Relaxed surfaces of YAl (Cmcm)

Miller indices refer to the conventional cell with roughly a = 3.9 Å, b = 11.4 Å, c = 4.3 Å. A slab's termination, or an adsorbate's site, needn't be the most stable one. Unless it was free, the lattice is the bulk crystal's, which may come from another functional.

A (111) slab (8 Al and 8 Y atoms), relaxed in PBEsol with the first 8 atoms held:
16
Lattice="5.7911 0 0 1.2227 5.9431 0 0 0 24.6398" pbc="T T F"
Al 3.732 0.589 10.426
Y 0.836 1.547 10.664
Y 3.732 3.708 11.2
Al 6.628 4.666 11.437
Al 2.509 5.843 13.203
Y 4.182 0.859 13.44
Y 1.286 3.019 13.976
Al 4.182 3.978 14.214
Al 5.83 1.187 7.856
Y 3.037 2.157 7.947
Y 5.989 4.34 8.431
Al 3.055 5.283 8.731
Al 6.082 5.226 15.909
Y 1.925 0.227 16.209
Y 4.877 2.41 16.692
Al 2.084 3.379 16.784

A (100) slab (12 Al and 12 Y atoms), relaxed in PBEsol:
24
Lattice="4.4017 0 0 0 11.5369 0 0 0 24.7082" pbc="T T F"
Y 3.301 1.727 7.675
Y 1.1 9.81 7.675
Al 3.301 5.007 7.998
Al 1.1 6.53 7.998
Al 1.1 0.768 9.469
Al 3.301 10.769 9.469
Y 1.1 3.881 9.56
Y 3.301 7.656 9.56
Y 3.301 1.74 11.395
Al 3.301 4.979 11.385
Al 1.1 6.557 11.385
Y 1.1 9.797 11.395
Al 1.1 0.789 13.324
Y 1.1 4.029 13.314
Y 3.301 7.508 13.314
Al 3.301 10.748 13.324
Y 3.301 1.888 15.149
Y 1.1 9.649 15.149
Al 3.301 5 15.239
Al 1.1 6.537 15.239
Al 1.1 0.762 16.711
Al 3.301 10.775 16.711
Y 1.1 4.041 17.033
Y 3.301 7.495 17.033

A (001) slab (6 Al and 6 Y atoms), relaxed in PBEsol:
12
Lattice="3.7633 0 0 -1.8816 5.7684 0 0 0 26.3043" pbc="T T F"
Y 0 1.75 7.629
Al 0 5.054 7.596
Al 1.882 0.791 9.829
Y 1.882 3.977 9.8
Al 0 4.988 12.035
Y 0 1.767 12.058
Y 1.882 4.002 14.246
Al 1.882 0.78 14.27
Y 0 1.792 16.504
Al 0 4.978 16.475
Al 1.882 0.714 18.709
Y 1.882 4.019 18.675

A (131) slab (10 Al and 10 Y atoms), relaxed in PBEsol:
20
Lattice="5.7911 0 0 -2.1229 7.1891 0 0 0 25.4469" pbc="T T F"
Y 2.377 6.347 7.737
Al 0.101 1.808 8.172
Al -0.542 6.824 8.522
Y 3.061 2.586 8.681
Y 0.433 4.378 9.905
Al 3.306 5.338 10.387
Al 3.481 0.127 10.502
Y 0.635 1.078 11.053
Y 3.61 2.848 12.167
Al -0.719 5.712 12.479
Al 0.719 3.545 12.968
Y 2.181 6.409 13.28
Y 1.487 0.99 14.394
Al 4.433 1.941 14.945
Al 2.485 3.919 15.059
Y -0.433 4.879 15.542
Y 2.73 6.671 16.766
Al 0.542 2.433 16.925
Al 2.022 0.26 17.275
Y 3.414 2.91 17.71

A (121) slab (18 Al and 18 Y atoms), relaxed in PBEsol with the first 12 atoms held:
36
Lattice="5.7911 0 0 -0.9002 12.8773 0 0 0 26.1353" pbc="T T F"
Al 3.732 0.385 11.494
Y 1.609 10.338 11.64
Y 0.836 1.269 11.933
Al 4.505 11.222 12.079
Al 4.955 6.188 12.775
Y 3.732 3.264 12.922
Y 2.059 7.072 13.214
Al 0.836 4.148 13.36
Al 0.386 11.991 14.057
Y 4.955 9.067 14.203
Y 3.282 12.876 14.495
Al 2.059 9.951 14.641
Y 2.439 5.877 7.833
Al 3.546 8.642 8.029
Y 0.753 9.541 8.153
Al 5.293 6.639 8.494
Al 0.136 1.565 9.064
Y 3.844 11.609 9.082
Y 3.117 2.477 9.402
Al 0.919 12.409 9.574
Al 1.538 7.495 10.217
Y 0.431 4.477 10.312
Al 3.33 5.433 10.684
Y 4.467 8.407 10.847
Y 1.324 1.929 15.288
Al 2.461 4.903 15.451
Y 5.36 5.859 15.823
Al 4.253 2.841 15.918
Al 3.972 10.804 16.562
Y 2.674 7.859 16.733
Al -0.136 8.771 17.072
Y 1.047 11.604 17.053
Al 0.498 3.697 17.642
Y 5.038 0.795 17.982
Al 2.245 1.694 18.107
Y 3.352 4.459 18.303

A (130) slab (8 Al and 8 Y atoms), relaxed in PBEsol:
16
Lattice="4.4017 0 0 0 8.0709 0 0 0 24.4655" pbc="T T F"
Al 1.1 3.057 8.029
Y 3.301 1.158 8.291
Y 1.1 6.28 8.314
Al 3.301 4.225 8.977
Al 1.1 0.757 10.298
Y 3.301 6.799 10.94
Y 1.1 3.9 10.952
Al 3.301 1.836 11.401
Al 1.1 6.235 13.064
Y 1.1 1.272 13.525
Y 3.301 4.171 13.514
Al 3.301 7.313 14.168
Al 1.1 3.846 15.489
Y 3.301 1.791 16.152
Y 1.1 6.913 16.175
Al 3.301 5.014 16.436

A (170) slab (14 Al and 14 Y atoms), relaxed in PBEsol:
28
Lattice="4.4017 0 0 0 14.3792 0 0 0 26.0931" pbc="T T F"
Y 3.301 13.579 7.64
Al 1.1 1.004 8.105
Y 3.301 10.323 9.328
Al 1.1 12.456 9.296
Al 3.301 1.726 9.412
Y 1.1 3.904 9.505
Y 3.301 6.686 10.662
Al 3.301 13.061 10.738
Al 1.1 8.76 10.783
Y 1.1 0.722 11.164
Y 3.301 3.375 12.127
Al 3.301 9.338 12.221
Al 1.1 5.454 12.317
Y 1.1 11.565 12.318
Al 3.301 6.069 13.777
Y 3.301 14.337 13.775
Al 1.1 2.184 13.872
Y 1.1 8.147 13.966
Y 3.301 10.801 14.929
Al 3.301 2.762 15.311
Y 1.1 4.836 15.431
Al 1.1 12.84 15.355
Y 3.301 7.619 16.588
Al 1.1 9.797 16.681
Y 1.1 1.2 16.765
Al 3.301 13.446 16.798
Al 3.301 10.519 17.988
Y 1.1 12.323 18.453

A (081) slab (16 Al and 16 Y atoms, net moment 2.7 μB), relaxed in PBEsol:
32
Lattice="3.7633 0 0 -1.8816 18.5277 0 0 0 27.5739" pbc="T T F"
Y 1.882 17.995 7.794
Al 0 15.635 8.04
Y 0 3.658 9.132
Al 1.882 1.292 9.308
Al 0 17.264 10.169
Y 1.882 14.852 10.32
Y 0 7.847 10.495
Al 1.882 5.484 10.633
Al 1.882 2.913 11.448
Y 0 0.543 11.738
Y 0 11.981 11.765
Al 1.882 9.622 12.043
Al 1.882 7.062 12.822
Y 0 4.663 13.056
Y 0 16.25 13.135
Al 1.882 13.817 13.342
Al 1.882 11.28 14.232
Y 0 8.847 14.439
Y 1.882 1.907 14.518
Al 1.882 18.036 14.752
Al 1.882 15.476 15.531
Y 1.882 6.027 15.836
Y 0 13.117 15.809
Al 0 3.657 16.126
Al 0 1.085 16.941
Y 0 17.251 17.079
Y 1.882 10.246 17.254
Al 0 7.834 17.405
Al 0 5.278 18.266
Y 1.882 2.912 18.442
Al 0 9.463 19.534
Y 1.882 7.103 19.78

A (021) slab (6 Al and 6 Y atoms), relaxed in PBEsol:
12
Lattice="3.7633 0 0 -1.8816 7.256 0 0 0 24.9993" pbc="T T F"
Al 0 2.97 7.703
Y 1.882 5.207 8.684
Y 1.882 1.121 9.189
Al 0 3.268 10.372
Al 0 5.859 11.089
Y 0 0.733 12.29
Y 1.882 3.853 12.709
Al 0 5.983 13.91
Al 1.882 1.318 14.627
Y 0 3.465 15.81
Y 1.882 6.635 16.315
Al 1.882 1.615 17.296
